Relaxed structures from a DFT study of an O vacancy near the interface of GeO2 on Ge(001)

They can include metastable forms and reference structures, such as a clean host or a free molecule. Learned potentials proposed many of the starting structures, and made any amorphous part.

A periodic cell (Ge124H6O62, charge +1, net moment 1 μB), relaxed in r2SCAN:
192
Lattice="11.3532 0 0 0 11.3532 0 0.4811 -0.3806 28.5721" pbc="T T T"
O 5.126 4.594 0.051
H 4.073 9.54 0.117
O 1.508 0.57 0.158
O 5.888 0.502 0.401
O 3.162 2.724 0.81
O 8.608 8.163 0.754
H 11.179 5.428 1.045
Ge 7.261 1.319 1.227
Ge 9.753 9.431 1.303
Ge 2.081 7.447 1.361
Ge 2.025 1.554 1.536
Ge 4.3 3.93 1.477
Ge 10.222 4.341 1.527
Ge 7.432 7.058 1.555
Ge 3.832 9.231 1.576
Ge 8.609 11.158 2.635
Ge 0.197 2.713 2.745
Ge 2.991 5.585 2.721
Ge 0.194 8.381 2.667
Ge 5.928 2.701 2.799
Ge 5.752 8.331 2.8
Ge 3.06 11.166 2.897
Ge 8.712 5.558 2.976
Ge 10.074 1.241 4.083
Ge 4.539 1.238 4.24
Ge 1.579 4.166 4.178
Ge 10.193 7.009 4.24
Ge 1.486 9.839 4.22
Ge 7.195 9.824 4.156
Ge 7.253 4.121 4.285
Ge 4.417 6.888 4.25
Ge 3.04 2.721 5.559
Ge 8.708 2.669 5.595
Ge 2.967 8.381 5.589
Ge 8.681 8.433 5.566
Ge 11.441 11.246 5.624
Ge 5.825 5.523 5.692
Ge 0.204 5.558 5.659
Ge 5.891 11.21 5.694
Ge 1.568 1.327 6.978
Ge 10.103 4.125 7.023
Ge 7.27 7.01 7.008
Ge 4.398 9.797 7.028
Ge 7.302 1.295 7.077
Ge 4.402 4.109 7.08
Ge 1.597 6.979 7.075
Ge 10.048 9.832 7.063
Ge 2.976 -0.099 8.402
Ge 0.177 2.73 8.448
Ge 8.674 5.577 8.41
Ge 8.678 -0.107 8.523
Ge 5.85 2.708 8.468
Ge 3.004 5.56 8.497
Ge 0.143 8.403 8.45
Ge 5.837 8.402 8.452
Ge 7.259 4.184 9.844
Ge 1.578 9.838 9.838
Ge 4.385 1.303 9.854
Ge 10.121 1.327 9.902
Ge 1.568 4.141 9.905
Ge 4.438 6.99 9.898
Ge 10.068 6.982 9.868
Ge 7.223 9.832 9.909
Ge 0.193 -0.116 11.289
Ge 5.763 -0.102 11.297
Ge 3.011 2.728 11.315
Ge 8.691 2.804 11.261
Ge 5.842 5.556 11.308
Ge 11.487 5.576 11.292
Ge 8.651 8.401 11.304
Ge 3.008 8.452 11.271
Ge 7.171 1.43 12.591
Ge 1.575 7.028 12.649
Ge 1.617 1.273 12.732
Ge 7.224 6.986 12.738
Ge 10.106 9.831 12.686
Ge 4.407 4.172 12.756
Ge 10.088 4.183 12.756
Ge 4.367 9.855 12.783
Ge 8.605 0.003 13.884
Ge 11.56 2.713 14.088
Ge 2.96 5.637 14.105
Ge 11.556 8.403 14.127
Ge 5.822 2.754 14.188
Ge 8.665 5.627 14.18
Ge 5.77 8.391 14.157
Ge 2.982 -0.089 14.292
Ge 7.286 9.907 15.311
Ge 10.04 1.288 15.368
Ge 1.602 4.162 15.501
Ge 7.237 4.213 15.602
Ge 10.155 7 15.586
Ge 4.482 1.298 15.707
Ge 4.267 7.058 15.652
Ge 1.528 9.8 15.709
Ge 9.143 9.003 16.561
Ge 10.882 10.813 16.708
Ge 8.931 2.921 16.794
Ge 6.009 -0.195 16.93
Ge 11.329 5.3 16.912
Ge 5.626 5.508 16.949
Ge 3.293 3.103 16.957
Ge 2.91 8.441 17.277
O 10.079 4.127 17.355
O 4.498 4.271 17.563
H 6.898 0.64 17.849
O 8.341 8.93 18.165
O 10.872 0.235 18.329
H 0.561 5.649 18.262
O 6.326 6.419 18.324
O 8.467 2.199 18.36
Ge 4.638 9.779 18.406
O 2.425 2.717 18.474
O 2.047 7.445 18.563
O 3.874 -0.181 19.241
O 10.596 7.576 19.321
O 6.855 3.995 19.694
Ge 9.153 8.544 19.651
O 5.387 8.766 19.68
O 1.112 9.748 19.703
Ge 6.321 7.295 19.834
Ge 0.899 8.017 19.76
Ge 8.334 3.043 19.866
Ge 11.129 10.868 19.884
Ge 2.651 3.226 20.119
O 9.761 3.968 20.249
O 3.964 4.351 20.369
O 7.918 7.666 20.497
O 9.722 9.985 20.487
O 1.239 4.057 20.732
Ge 3.911 0.396 20.87
O 11.657 0.804 20.916
Ge 5.626 4.457 20.857
O 2.969 1.833 21.125
O 5.772 6.195 21.144
O 8.1 1.888 21.157
O 5.59 0.657 21.314
O 1.144 7.51 21.428
Ge 11.008 3.966 21.463
O 3.214 10.529 21.907
Ge 6.635 1.805 22.102
O 5.933 3.425 22.27
O 10.706 5.423 22.373
O 5.328 8.628 22.443
Ge 11.479 1.105 22.625
O 10.843 2.726 22.685
Ge 11.551 6.878 22.76
Ge 4.101 9.686 23.116
O 10.354 -0.11 23.166
O 7.479 7 23.289
O 10.207 7.94 23.282
Ge 5.769 7.346 23.545
O 7.227 1.12 23.607
O 1.494 0.936 23.684
H 4.109 3.278 23.826
O 4.356 6.317 23.81
O 1.352 6.545 24.04
O 3.933 2.362 24.072
Ge 8.679 8.009 24.1
O 2.954 8.818 24.084
O 8.209 9.898 24.141
O 5.009 10.828 24.095
Ge 6.678 -0.306 24.438
Ge 2.933 7.129 24.559
Ge 2.336 2.088 24.716
Ge 9.728 10.894 24.736
O 1.433 3.562 24.893
O 5.891 8.275 25.087
O 10.601 9.612 25.504
H 9.307 0.702 25.596
O 8.545 7.671 25.808
Ge 11.612 4.239 26.043
O 6.938 0.009 26.12
O 2.477 1.36 26.282
O 3.056 6.894 26.275
Ge 6.887 7.786 26.452
O 1.778 9.892 26.607
O 10.628 2.921 26.78
O 6.365 6.242 27.001
Ge 11.539 9.263 26.952
O 11.733 7.538 27.092
O 4.366 10.729 27.078
Ge 2.704 -0.097 27.176
O 1.254 4.947 27.354
Ge 1.834 6.606 27.542
Ge 6.054 10.672 27.476
O 8.268 4.267 27.562
O 6.711 9.041 27.648
Ge 9.515 3.162 28.157
Ge 7.007 5.247 28.323
O 10.707 9.873 28.358
O 8.717 1.604 28.464

A periodic cell (Ge124H6O62, charge +1, net moment 1 μB), relaxed in r2SCAN:
192
Lattice="11.3532 0 0 0 11.3532 0 0.4811 -0.3806 28.5721" pbc="T T T"
H 4.245 9.444 0.05
O 5.211 4.622 0.056
O 1.186 1.003 0.16
O 5.896 0.455 0.515
O 3.161 2.806 0.823
O 8.63 8.182 0.774
H 11.185 5.476 1.083
Ge 7.276 1.322 1.264
Ge 2.146 7.432 1.349
Ge 9.812 9.415 1.313
Ge 4.368 3.966 1.478
Ge 3.909 9.218 1.51
Ge 2.013 1.664 1.597
Ge 10.259 4.377 1.602
Ge 7.482 7.063 1.595
Ge 8.673 11.169 2.63
Ge 3.059 5.603 2.741
Ge 0.245 8.36 2.664
Ge 5.962 2.714 2.818
Ge 5.797 8.345 2.815
Ge 3.093 11.167 2.797
Ge 0.235 2.78 2.86
Ge 8.743 5.583 3.036
Ge 10.104 1.249 4.11
Ge 4.548 1.237 4.208
Ge 1.642 4.223 4.237
Ge 1.544 9.848 4.183
Ge 7.247 9.843 4.153
Ge 7.282 4.126 4.312
Ge 4.465 6.911 4.271
Ge 10.249 7.021 4.272
Ge 3.077 2.718 5.569
Ge 8.736 2.671 5.616
Ge 3.005 8.399 5.591
Ge 8.72 8.447 5.574
Ge 0.141 11.24 5.614
Ge 5.858 5.531 5.711
Ge 0.247 5.584 5.706
Ge 5.913 11.22 5.676
Ge 1.606 1.321 6.982
Ge 10.14 4.123 7.036
Ge 7.313 7.012 7.016
Ge 4.439 9.803 7.029
Ge 7.321 1.294 7.079
Ge 4.439 4.106 7.089
Ge 1.643 7.005 7.098
Ge 10.094 9.836 7.064
Ge 3.012 -0.104 8.407
Ge 8.708 5.571 8.418
Ge 8.707 -0.111 8.516
Ge 0.21 2.717 8.451
Ge 5.881 2.704 8.479
Ge 3.038 5.557 8.502
Ge 0.176 8.409 8.467
Ge 5.873 8.398 8.451
Ge 1.613 9.836 9.849
Ge 4.417 1.294 9.858
Ge 10.15 1.315 9.901
Ge 1.599 4.133 9.903
Ge 7.293 4.175 9.851
Ge 4.476 6.982 9.898
Ge 10.101 6.973 9.871
Ge 7.259 9.822 9.906
Ge 0.215 -0.13 11.294
Ge 5.794 -0.12 11.293
Ge 3.033 2.713 11.312
Ge 8.723 2.787 11.261
Ge 5.872 5.544 11.311
Ge 11.513 5.559 11.291
Ge 3.038 8.433 11.271
Ge 8.681 8.386 11.304
Ge 7.21 1.401 12.585
Ge 1.6 7.006 12.645
Ge 1.639 1.258 12.73
Ge 4.43 4.153 12.746
Ge 7.258 6.97 12.738
Ge 10.133 9.807 12.692
Ge 10.118 4.162 12.757
Ge 4.398 9.832 12.777
Ge 8.628 -0.032 13.895
Ge 11.579 2.686 14.094
Ge 2.973 5.605 14.097
Ge 11.582 8.376 14.129
Ge 5.85 2.725 14.158
Ge 8.697 5.605 14.178
Ge 5.799 8.369 14.152
Ge 3.002 -0.119 14.276
Ge 7.306 9.877 15.328
Ge 10.065 1.252 15.377
Ge 1.62 4.13 15.505
Ge 7.254 4.181 15.571
Ge 4.286 7.03 15.622
Ge 10.187 6.971 15.594
Ge 4.514 1.265 15.665
Ge 1.552 9.775 15.708
Ge 9.162 8.964 16.576
Ge 10.902 10.774 16.723
Ge 8.925 2.879 16.777
Ge 6.004 -0.224 16.928
Ge 3.325 3.041 16.918
Ge 11.341 5.252 16.923
Ge 5.634 5.467 16.902
O 10.065 4.096 17.328
Ge 2.936 8.396 17.256
O 4.515 4.224 17.521
H 6.886 0.617 17.847
O 6.339 6.41 18.246
O 8.373 8.867 18.18
O 8.436 2.155 18.332
H 0.567 5.542 18.289
O 10.889 0.161 18.36
O 2.502 2.526 18.419
Ge 4.64 9.747 18.408
O 2.063 7.349 18.484
O 10.618 7.465 19.279
O 3.873 11.086 19.304
O 6.821 3.972 19.638
O 5.455 8.757 19.646
O 1.142 9.623 19.649
Ge 0.928 7.89 19.714
Ge 9.179 8.422 19.658
Ge 8.291 3.013 19.833
Ge 6.335 7.257 19.774
Ge 11.158 10.728 19.883
Ge 2.662 3.062 20.063
O 9.748 3.893 20.197
O 3.896 4.282 20.254
O 7.937 7.523 20.468
O 9.764 9.847 20.503
O 1.207 3.843 20.612
Ge 5.547 4.443 20.756
Ge 3.959 0.282 20.944
O 11.68 0.607 20.98
O 5.682 6.173 21.029
O 3.006 1.733 21.146
O 8.058 1.912 21.167
O 5.633 0.617 21.345
Ge 11.007 3.799 21.395
O 1.196 7.364 21.362
O 3.358 10.429 22.038
Ge 6.581 1.869 22.095
O 5.796 3.45 22.191
O 10.813 5.241 22.327
O 5.461 8.516 22.45
O 10.815 2.586 22.643
Ge 11.344 0.93 22.653
Ge 11.633 6.717 22.719
Ge 4.299 9.579 23.233
O 10.216 -0.21 23.27
O 7.433 6.438 23.308
O 10.225 7.604 23.332
Ge 5.838 7.12 23.461
O 4.364 6.129 23.631
O 1.426 0.844 23.69
O 7.048 1.472 23.712
H 4.209 3.144 23.796
O 1.462 6.404 23.968
O 3.922 2.256 24.058
O 3.08 8.693 24.122
Ge 8.945 6.709 24.264
O 5.06 10.771 24.269
Ge 2.266 2.102 24.506
Ge 3.04 6.976 24.466
Ge 6.639 0.051 24.625
O 7.969 10.257 24.558
O 1.35 3.579 24.831
Ge 9.622 10.815 24.894
O 5.734 7.991 25.013
O 10.579 9.485 25.511
O 8.491 7.664 25.71
H 9.656 0.675 25.805
O 3.169 6.62 26.184
O 6.56 0.64 26.273
O 2.126 1.732 26.322
Ge 6.86 7.887 26.323
Ge 0.959 3.423 26.536
O 1.704 10.152 26.577
O 10.739 2.824 26.912
Ge 11.585 9.217 26.894
O 0.607 7.504 27.009
O 6.393 6.442 27.184
Ge 2.483 0.175 27.278
O 6.606 9.323 27.306
O 4.156 -0.228 27.399
O 1.48 4.747 27.503
Ge 2.005 6.509 27.496
Ge 5.91 10.936 27.486
O 8.365 4.333 27.56
Ge 9.539 3.195 28.242
Ge 7.082 5.311 28.338
O 10.833 9.781 28.365
O 8.703 1.658 28.503

A periodic cell (Ge124H6O62, charge +2), relaxed in r2SCAN:
192
Lattice="11.3532 0 0 0 11.3532 0 0.4811 -0.3806 28.5721" pbc="T T T"
O 1.484 0.651 0.082
O 5.117 4.616 0.068
H 4.116 9.452 0.108
O 5.867 0.492 0.418
O 3.173 2.733 0.832
O 8.607 8.174 0.757
H 11.196 5.409 1.039
Ge 7.246 1.312 1.213
Ge 2.054 7.417 1.318
Ge 9.759 9.438 1.288
Ge 2.013 1.556 1.495
Ge 4.301 3.945 1.485
Ge 10.219 4.32 1.47
Ge 7.442 7.047 1.534
Ge 3.83 9.176 1.561
Ge 8.605 11.156 2.638
Ge 0.187 2.714 2.731
Ge 2.972 5.596 2.73
Ge 0.193 8.365 2.659
Ge 5.931 2.695 2.805
Ge 5.756 8.309 2.803
Ge 3.059 11.141 2.845
Ge 8.725 5.537 2.951
Ge 10.077 1.233 4.068
Ge 7.195 9.813 4.138
Ge 4.526 1.221 4.202
Ge 1.574 4.153 4.163
Ge 4.423 6.874 4.249
Ge 10.189 6.995 4.216
Ge 1.49 9.831 4.191
Ge 7.263 4.119 4.272
Ge 3.036 2.709 5.553
Ge 8.716 2.66 5.595
Ge 2.97 8.378 5.586
Ge 8.678 8.421 5.567
Ge 11.446 11.235 5.614
Ge 5.83 5.511 5.697
Ge 0.205 5.556 5.657
Ge 5.884 11.198 5.685
Ge 1.567 1.314 6.967
Ge 10.109 4.119 7.013
Ge 7.272 6.999 7.004
Ge 4.399 9.789 7.019
Ge 10.052 9.822 7.046
Ge 7.299 1.284 7.058
Ge 4.405 4.094 7.068
Ge 1.602 6.973 7.064
Ge 2.977 -0.105 8.41
Ge 8.68 5.57 8.419
Ge 0.181 2.721 8.453
Ge 5.852 2.698 8.475
Ge 3.009 5.55 8.499
Ge 0.146 8.398 8.457
Ge 5.84 8.394 8.459
Ge 8.678 11.236 8.523
Ge 7.262 4.175 9.841
Ge 1.582 9.831 9.836
Ge 4.388 1.294 9.852
Ge 10.121 1.317 9.895
Ge 1.572 4.134 9.901
Ge 4.439 6.983 9.894
Ge 10.073 6.978 9.866
Ge 7.227 9.825 9.905
Ge 0.194 -0.123 11.301
Ge 5.767 -0.108 11.31
Ge 3.012 2.719 11.329
Ge 8.692 2.796 11.272
Ge 5.848 5.551 11.319
Ge 11.495 5.572 11.304
Ge 3.011 8.446 11.286
Ge 8.658 8.394 11.318
Ge 7.179 1.417 12.598
Ge 1.621 1.262 12.738
Ge 1.58 7.023 12.656
Ge 7.227 6.984 12.743
Ge 10.117 9.818 12.694
Ge 4.414 4.164 12.757
Ge 10.092 4.178 12.756
Ge 4.37 9.851 12.788
Ge 8.613 -0.009 13.906
Ge 11.564 2.71 14.107
Ge 2.968 5.631 14.122
Ge 5.829 2.744 14.202
Ge 8.673 5.623 14.196
Ge 5.774 8.387 14.175
Ge 11.567 8.397 14.15
Ge 2.985 -0.094 14.314
Ge 7.285 9.903 15.326
Ge 10.047 1.284 15.379
Ge 1.602 4.163 15.507
Ge 7.239 4.21 15.601
Ge 10.158 7 15.6
Ge 4.488 1.294 15.718
Ge 4.265 7.062 15.658
Ge 1.533 9.799 15.729
Ge 9.143 9.004 16.585
Ge 10.883 10.817 16.74
Ge 8.927 2.912 16.812
Ge 11.332 5.298 16.937
Ge 6.011 -0.199 16.95
Ge 3.293 3.106 16.973
Ge 5.637 5.512 16.959
O 10.075 4.127 17.341
Ge 2.917 8.44 17.306
O 4.502 4.278 17.551
H 6.908 0.646 17.852
O 8.347 8.931 18.182
H 0.565 5.625 18.29
O 6.337 6.441 18.308
O 10.859 0.233 18.353
O 8.459 2.189 18.362
Ge 4.649 9.777 18.436
O 2.421 2.729 18.473
O 2.047 7.435 18.563
O 3.886 -0.183 19.249
O 10.607 7.572 19.296
O 6.88 4.006 19.691
Ge 9.166 8.529 19.666
O 5.408 8.764 19.692
O 1.114 9.747 19.668
Ge 6.333 7.285 19.844
Ge 0.901 8.017 19.768
Ge 8.341 3.03 19.881
Ge 11.135 10.862 19.911
Ge 2.652 3.222 20.131
O 9.791 3.927 20.225
O 3.998 4.308 20.351
O 7.934 7.639 20.499
O 9.736 9.962 20.508
O 1.25 4.085 20.713
Ge 3.9 0.398 20.884
O 11.658 0.792 20.942
Ge 5.648 4.449 20.864
O 2.909 1.802 21.101
O 5.763 6.19 21.131
O 8.097 1.864 21.157
O 5.574 0.688 21.312
O 1.137 7.537 21.437
Ge 11.024 3.971 21.458
O 3.207 10.517 21.903
Ge 6.637 1.81 22.117
O 5.997 3.451 22.282
O 10.688 5.451 22.314
O 5.321 8.636 22.465
Ge 11.495 1.112 22.655
O 10.872 2.741 22.686
Ge 11.545 6.879 22.767
Ge 4.083 9.688 23.131
O 10.345 -0.088 23.181
O 7.475 7.024 23.308
O 10.209 7.95 23.294
O 7.214 1.116 23.62
Ge 5.77 7.37 23.583
O 1.494 0.936 23.73
O 3.856 2.464 23.845
O 4.371 6.323 23.842
H 4.161 3.373 23.939
O 1.357 6.534 24.025
Ge 8.688 8.02 24.121
O 2.944 8.812 24.096
O 4.982 10.844 24.103
O 8.189 9.911 24.156
Ge 6.655 -0.309 24.447
Ge 2.927 7.121 24.565
Ge 2.354 2.152 24.687
Ge 9.696 10.932 24.744
O 1.438 3.584 24.932
O 5.891 8.307 25.119
O 10.526 9.633 25.534
H 9.271 0.745 25.594
O 8.548 7.667 25.825
Ge 11.446 4.327 25.901
O 6.889 0.029 26.131
O 2.776 1.406 26.206
O 3.027 6.903 26.286
Ge 6.897 7.798 26.468
O 1.714 10.031 26.504
O 10.619 2.876 26.754
Ge 11.532 9.333 26.943
O 6.359 6.254 27.01
Ge 2.727 -0.045 27.117
O 11.733 7.62 27.131
O 4.334 10.611 27.173
O 1.124 4.968 27.322
Ge 1.769 6.57 27.505
Ge 6.039 10.66 27.486
O 8.248 4.235 27.559
O 6.745 9.051 27.671
Ge 9.523 3.122 28.095
Ge 7.013 5.24 28.304
O 10.724 9.923 28.381
O 8.706 1.579 28.466

A periodic cell (Ge124H6O62, charge +2), relaxed in r2SCAN:
192
Lattice="11.3532 0 0 0 11.3532 0 0.4811 -0.3806 28.5721" pbc="T T T"
H 4.247 9.436 0.038
O 5.21 4.62 0.052
O 1.172 1.008 0.158
O 5.887 0.47 0.521
O 3.156 2.811 0.828
O 8.627 8.181 0.779
H 11.187 5.482 1.09
Ge 7.271 1.328 1.252
Ge 2.137 7.426 1.327
Ge 9.808 9.417 1.296
Ge 4.366 3.969 1.469
Ge 3.903 9.211 1.495
Ge 2.006 1.664 1.586
Ge 10.253 4.379 1.585
Ge 7.476 7.056 1.58
Ge 8.671 11.173 2.622
Ge 3.052 5.608 2.735
Ge 0.245 8.36 2.653
Ge 5.962 2.717 2.817
Ge 5.794 8.344 2.803
Ge 3.093 11.164 2.784
Ge 0.226 2.784 2.851
Ge 8.741 5.581 3.027
Ge 10.102 1.25 4.098
Ge 7.243 9.845 4.136
Ge 4.545 1.236 4.191
Ge 1.637 4.223 4.222
Ge 1.542 9.849 4.168
Ge 7.281 4.128 4.304
Ge 4.465 6.912 4.259
Ge 10.246 7.022 4.255
Ge 3.074 2.718 5.562
Ge 8.736 2.67 5.613
Ge 3.003 8.401 5.584
Ge 8.716 8.447 5.567
Ge 0.14 11.24 5.606
Ge 5.856 5.534 5.707
Ge 0.246 5.588 5.7
Ge 5.911 11.219 5.669
Ge 1.604 1.32 6.97
Ge 10.142 4.125 7.023
Ge 7.312 7.012 7.005
Ge 4.438 9.803 7.016
Ge 10.091 9.838 7.049
Ge 7.318 1.293 7.067
Ge 4.437 4.107 7.076
Ge 1.642 7.006 7.086
Ge 3.011 -0.104 8.407
Ge 8.709 5.572 8.418
Ge 5.872 8.399 8.45
Ge 8.706 -0.112 8.515
Ge 0.21 2.717 8.45
Ge 5.878 2.705 8.479
Ge 3.038 5.557 8.501
Ge 0.174 8.412 8.466
Ge 7.291 4.176 9.844
Ge 1.611 9.838 9.841
Ge 4.415 1.295 9.851
Ge 10.149 1.315 9.891
Ge 1.598 4.133 9.895
Ge 4.474 6.984 9.89
Ge 10.102 6.977 9.863
Ge 7.258 9.821 9.898
Ge 0.213 -0.128 11.301
Ge 5.795 -0.119 11.298
Ge 3.03 2.711 11.319
Ge 8.721 2.787 11.266
Ge 5.873 5.548 11.316
Ge 11.516 5.562 11.296
Ge 3.037 8.434 11.278
Ge 8.682 8.386 11.31
Ge 7.214 1.395 12.584
Ge 1.601 7.007 12.646
Ge 1.64 1.254 12.731
Ge 4.432 4.151 12.74
Ge 7.258 6.974 12.737
Ge 10.139 9.801 12.692
Ge 10.118 4.164 12.751
Ge 4.397 9.836 12.773
Ge 8.63 -0.039 13.91
Ge 11.579 2.691 14.107
Ge 2.978 5.604 14.11
Ge 11.588 8.374 14.144
Ge 5.853 2.722 14.164
Ge 8.7 5.606 14.189
Ge 5.798 8.371 14.164
Ge 3 -0.12 14.29
Ge 7.299 9.878 15.34
Ge 10.068 1.251 15.377
Ge 1.619 4.136 15.51
Ge 7.252 4.182 15.565
Ge 4.281 7.04 15.622
Ge 10.185 6.975 15.602
Ge 4.518 1.264 15.664
Ge 1.556 9.775 15.718
Ge 9.159 8.968 16.596
Ge 10.901 10.781 16.741
Ge 8.917 2.872 16.787
Ge 5.999 -0.222 16.944
Ge 3.325 3.04 16.93
Ge 11.341 5.255 16.946
Ge 5.641 5.476 16.91
O 10.062 4.093 17.301
Ge 2.936 8.396 17.28
O 4.517 4.231 17.502
H 6.887 0.628 17.848
O 6.339 6.438 18.23
O 8.378 8.867 18.194
O 8.425 2.15 18.331
H 0.555 5.519 18.319
O 10.884 0.165 18.369
O 2.513 2.511 18.418
Ge 4.643 9.748 18.434
O 2.054 7.338 18.475
O 10.623 7.461 19.266
O 3.876 11.089 19.313
O 6.853 3.993 19.637
O 1.142 9.62 19.611
Ge 0.929 7.886 19.722
Ge 9.187 8.411 19.673
O 5.472 8.761 19.655
Ge 8.305 3.009 19.842
Ge 6.34 7.253 19.784
Ge 11.164 10.723 19.892
Ge 2.676 3.052 20.069
O 9.79 3.852 20.16
O 3.93 4.251 20.221
O 7.945 7.504 20.468
O 9.774 9.837 20.512
O 1.228 3.857 20.59
Ge 5.567 4.438 20.758
Ge 3.963 0.28 20.96
O 11.691 0.596 20.986
O 5.668 6.17 21.013
O 2.994 1.721 21.152
O 8.067 1.907 21.171
O 5.638 0.626 21.337
Ge 11.031 3.805 21.382
O 1.202 7.383 21.368
O 3.363 10.415 22.037
Ge 6.589 1.868 22.102
O 5.818 3.454 22.191
O 10.813 5.262 22.274
O 5.462 8.505 22.465
O 10.851 2.598 22.637
Ge 11.345 0.933 22.657
Ge 11.628 6.727 22.725
Ge 4.298 9.568 23.242
O 10.192 -0.186 23.265
O 7.437 6.437 23.338
O 10.231 7.599 23.351
Ge 5.854 7.124 23.497
O 1.425 0.831 23.699
O 7.047 1.469 23.718
O 4.379 6.126 23.654
H 4.214 3.169 23.891
O 3.913 2.258 24.035
O 1.472 6.381 23.954
O 3.073 8.687 24.129
Ge 8.975 6.64 24.319
O 5.046 10.779 24.268
Ge 2.263 2.097 24.503
Ge 3.04 6.967 24.461
Ge 6.629 0.049 24.627
O 7.957 10.255 24.569
O 1.353 3.579 24.828
Ge 9.609 10.818 24.89
O 5.729 8.015 25.037
O 10.592 9.499 25.493
O 8.499 7.678 25.735
H 9.642 0.672 25.809
O 3.156 6.614 26.186
O 6.543 0.647 26.274
O 2.119 1.731 26.323
Ge 6.872 7.905 26.332
Ge 0.952 3.421 26.527
O 1.713 10.135 26.593
O 10.734 2.816 26.906
Ge 11.578 9.216 26.881
O 0.586 7.502 27.021
O 6.379 6.459 27.194
Ge 2.474 0.175 27.276
O 6.597 9.331 27.335
O 4.146 -0.213 27.438
O 8.359 4.333 27.549
O 1.46 4.742 27.508
Ge 1.985 6.502 27.48
Ge 5.902 10.943 27.488
Ge 9.535 3.198 28.223
Ge 7.075 5.315 28.318
O 10.82 9.785 28.353
O 8.702 1.662 28.501
